Relaxed point defects in Zn2As4Ba2Mg2N3B3 (P-1)

Each is one defect in a periodic cell, named by the atoms that it adds and removes. Nearby atoms may have rearranged, and its site needn't be the most stable one. Unless it was free, the lattice is the bulk crystal's, which may come from another functional.

One N vacancy (As32B24Ba16Mg16N23Zn16, net moment 1 μB), relaxed in r2SCAN:
127
Lattice="4.3422 7.5209 -0.0042 -4.3423 7.5209 0.0026 1.4157 -0.0076 38.4465" pbc="T T T"
Zn 0.064 5.029 0.953
Zn -2.107 8.79 0.954
Zn 2.235 8.789 0.951
Zn 0.064 12.55 0.952
As 0.067 2.523 1.634
As -2.104 6.283 1.635
As 2.238 6.283 1.632
As 0.067 10.044 1.633
Ba 2.243 3.777 3.772
Ba 0.071 7.537 3.773
Ba 4.414 7.537 3.77
Ba 2.242 11.298 3.771
As 0.078 5.032 5.941
As -2.093 8.791 5.943
As 2.248 8.792 5.937
As 0.079 12.552 5.94
Mg 0.08 2.525 6.738
Mg -2.092 6.285 6.744
Mg 2.251 6.285 6.737
Mg 0.079 10.046 6.74
Zn 0.086 5.033 8.581
Zn -2.083 8.792 8.585
Zn 2.258 8.794 8.577
Zn 0.089 12.554 8.584
As 0.089 2.526 9.359
As -2.081 6.286 9.37
As 2.264 6.287 9.359
As 0.091 10.049 9.364
Ba 2.257 3.779 11.482
Ba 0.106 7.541 11.476
Ba 4.434 7.551 11.486
Ba 2.277 11.293 11.495
As 0.098 5.027 13.72
As -2.063 8.792 13.693
As 2.295 8.807 13.745
As 0.089 12.553 13.725
Mg -2.071 6.283 14.324
Mg 2.256 6.295 14.336
Mg 0.106 10.039 14.34
Mg 0.139 2.528 14.486
B 1.364 2.462 17.054
N 2.039 3.721 17.31
B 1.319 4.96 17.434
N 2.048 6.235 17.447
N -2.307 8.742 17.394
B -0.859 8.722 17.412
N -0.134 9.99 17.35
B -0.855 11.26 17.401
N -2.294 6.224 17.468
B -0.84 6.184 17.515
B 3.501 6.269 17.513
B -3.02 7.499 17.476
N -0.126 7.462 17.496
B 1.325 7.49 17.499
B 1.304 9.988 17.477
N 2.051 11.221 17.505
N -0.127 12.516 17.535
B 1.323 12.489 17.494
B -0.85 3.612 17.581
N -0.122 4.892 17.582
N 4.217 7.564 17.555
N 2.048 8.757 17.557
B 3.488 8.846 17.577
N 1.358 2.493 20.893
N -0.813 6.253 20.899
N 3.529 6.253 20.896
N -2.984 7.507 20.947
N 1.358 7.507 20.948
N 1.358 10.014 20.898
N -0.813 11.267 20.942
B -0.085 2.497 20.96
N -0.813 3.747 20.96
B 2.082 3.74 20.952
B -0.095 5.001 20.962
N 1.359 5 21.018
B -2.256 6.257 20.96
B 2.086 6.257 20.958
B -0.088 7.501 20.956
B 4.254 7.501 20.958
B -2.266 8.763 20.953
N -0.813 8.76 21.011
B 2.077 8.762 20.962
N 3.53 8.76 21.029
B -0.085 10.018 20.953
B 2.083 11.261 20.962
B -0.095 12.522 20.956
N 1.358 12.521 21.019
Mg 1.415 5.01 24.103
Mg -0.756 8.772 24.106
Mg 3.586 8.772 24.095
Mg 1.415 12.532 24.102
As 1.416 2.504 24.738
As -0.754 6.265 24.739
As 3.588 6.265 24.735
As 1.417 10.025 24.737
Ba -0.746 3.759 26.979
Ba -2.918 7.52 26.98
Ba 1.425 7.52 26.977
Ba -0.746 11.28 26.978
As 1.431 5.014 29.097
As -0.74 8.774 29.099
As 3.602 8.774 29.096
As 1.431 12.534 29.097
Zn 1.434 2.507 29.88
Zn -0.737 6.268 29.882
Zn 3.605 6.268 29.878
Zn 1.434 10.028 29.88
Mg 1.442 5.015 31.721
Mg -0.729 8.776 31.723
Mg 3.613 8.776 31.719
Mg 1.442 12.536 31.721
As 1.444 2.509 32.52
As -0.728 6.269 32.521
As 3.615 6.269 32.518
As 1.443 10.03 32.519
Ba -0.721 3.763 34.691
Ba -2.892 7.524 34.692
Ba 1.45 7.524 34.689
Ba -0.721 11.284 34.69
As 1.454 5.017 36.826
As -0.717 8.778 36.827
As 3.625 8.778 36.824
As 1.454 12.538 36.825
Zn 1.458 2.511 37.509
Zn -0.714 6.271 37.51
Zn 3.629 6.271 37.507
Zn 1.458 10.032 37.508
